Relaxed structures: F-43m BN(110) on P63/mmc WSe2(0001)

8 cells of BN(110) on 8 of WSe2(0001), with [3-32] along [5-4-10]; the film is strained by +3.9% and −1.6% in the plane and −0.1% along its normal. The learned potential PET-MAD placed the film on the substrate, for up to three pairs of terminations. DFT then relaxed up to 6 Å on each side of the interface, with the rest of the substrate held and the rest of the film rigid, and the same atoms of each slab alone.

The strained slab of F-43m BN(110) alone (88 B and 88 N atoms), relaxed in r2SCAN+rVV10:
176
Lattice="-1.6497 8.5719 0 -8.2483 -2.8573 0 0 0 25.92" pbc="T T F"
N -4.968 -1.163 6.61
N -8.475 -0.089 6.61
N -0.845 0.268 6.609
N -4.35 1.336 6.611
N -7.855 2.411 6.61
N -3.732 3.837 6.609
N -7.236 4.909 6.608
N -3.113 6.337 6.609
B -5.301 0.26 6.817
B -8.805 1.335 6.816
B -1.176 1.691 6.817
B -4.681 2.76 6.816
B -8.187 3.835 6.816
B -4.062 5.261 6.816
B -7.569 6.333 6.814
B -3.443 7.762 6.814
N -6.991 -1.909 7.83
N -2.866 -0.481 7.829
B -7.534 -0.402 7.809
N -6.374 0.589 7.833
B -3.409 1.026 7.809
N -2.25 2.019 7.832
B -6.913 2.097 7.807
N -5.754 3.088 7.831
B -2.789 3.527 7.807
N -9.262 4.163 7.831
N -1.631 4.518 7.832
B -6.293 4.597 7.806
N -5.136 5.59 7.832
B -9.8 5.672 7.807
B -2.17 6.026 7.806
B -5.674 7.099 7.808
N -4.909 -1.209 9.142
N -8.415 -0.133 9.143
N -0.785 0.22 9.142
N -4.292 1.294 9.143
N -7.793 2.369 9.142
N -3.669 3.797 9.141
N -7.175 4.865 9.14
N -3.05 6.294 9.141
B -5.476 0.312 9.154
B -8.98 1.389 9.154
B -1.352 1.742 9.153
B -4.856 2.817 9.154
B -8.364 3.888 9.152
B -4.238 5.317 9.153
B -7.746 6.384 9.153
B -3.622 7.813 9.153
N -6.976 -1.918 10.41
N -2.852 -0.489 10.41
B -7.547 -0.399 10.41
N -6.358 0.582 10.41
B -3.423 1.03 10.41
N -2.234 2.011 10.41
B -6.929 2.101 10.41
N -5.739 3.082 10.41
B -2.805 3.53 10.41
N -9.245 4.154 10.41
N -1.615 4.511 10.41
B -6.31 4.601 10.41
N -5.12 5.583 10.41
B -9.816 5.673 10.41
B -2.186 6.03 10.41
B -5.691 7.102 10.41
N -4.914 -1.203 11.685
N -8.42 -0.132 11.685
N -0.79 0.225 11.685
B -5.485 0.316 11.685
N -4.296 1.297 11.685
B -8.991 1.387 11.685
B -1.361 1.744 11.685
N -7.801 2.368 11.685
B -4.867 2.816 11.685
N -3.677 3.797 11.685
B -8.372 3.887 11.685
N -7.183 4.868 11.685
B -4.248 5.316 11.685
N -3.058 6.297 11.685
B -7.754 6.387 11.685
B -3.629 7.816 11.685
N -6.976 -1.918 12.961
N -2.852 -0.489 12.961
B -7.547 -0.399 12.961
N -6.358 0.582 12.961
B -3.423 1.03 12.961
N -2.234 2.011 12.961
B -6.929 2.101 12.961
N -5.739 3.082 12.961
B -2.805 3.53 12.961
N -9.245 4.154 12.961
N -1.615 4.511 12.961
B -6.31 4.601 12.961
N -5.12 5.583 12.961
B -9.816 5.673 12.961
B -2.186 6.03 12.961
B -5.691 7.102 12.961
N -4.914 -1.203 14.236
N -8.42 -0.132 14.236
N -0.79 0.225 14.236
B -5.485 0.316 14.236
N -4.296 1.297 14.236
B -8.991 1.387 14.236
B -1.361 1.744 14.236
N -7.801 2.368 14.236
B -4.867 2.816 14.236
N -3.677 3.797 14.236
B -8.372 3.887 14.236
N -7.183 4.868 14.236
B -4.248 5.316 14.236
N -3.058 6.297 14.236
B -7.754 6.387 14.236
B -3.629 7.816 14.236
N -6.976 -1.918 15.511
N -2.852 -0.489 15.511
B -7.547 -0.399 15.511
N -6.358 0.582 15.511
B -3.423 1.03 15.511
N -2.234 2.011 15.511
B -6.929 2.101 15.511
N -5.739 3.082 15.511
B -2.805 3.53 15.511
N -9.245 4.154 15.511
N -1.615 4.511 15.511
B -6.31 4.601 15.511
N -5.12 5.583 15.511
B -9.816 5.673 15.511
B -2.186 6.03 15.511
B -5.691 7.102 15.511
N -4.913 -1.203 16.776
N -8.418 -0.132 16.776
N -0.789 0.225 16.776
B -5.481 0.314 16.76
N -4.294 1.297 16.776
B -8.986 1.386 16.76
B -1.357 1.743 16.76
N -7.8 2.368 16.776
B -4.862 2.814 16.76
N -3.676 3.797 16.776
B -8.368 3.886 16.76
N -7.181 4.868 16.776
B -4.244 5.314 16.76
N -3.057 6.297 16.776
B -7.749 6.386 16.76
B -3.625 7.815 16.76
N -6.998 -1.906 18.086
N -2.874 -0.478 18.086
B -7.542 -0.398 18.102
N -6.379 0.594 18.086
B -3.418 1.03 18.102
N -2.255 2.022 18.086
B -6.924 2.102 18.102
N -5.761 3.094 18.086
B -2.799 3.531 18.102
N -9.266 4.165 18.086
N -1.637 4.522 18.086
B -6.305 4.602 18.102
N -5.142 5.594 18.086
B -9.81 5.674 18.102
B -2.181 6.031 18.102
B -5.686 7.102 18.102
B -5.298 0.26 19.094
B -8.803 1.332 19.094
B -1.173 1.689 19.094
B -4.679 2.761 19.094
B -8.184 3.832 19.094
B -4.06 5.261 19.094
B -7.566 6.332 19.094
B -3.442 7.761 19.094
N -4.973 -1.16 19.309
N -8.479 -0.089 19.309
N -0.849 0.269 19.309
N -4.354 1.34 19.309
N -7.86 2.411 19.309
N -3.736 3.84 19.309
N -7.241 4.912 19.309
N -3.117 6.34 19.309
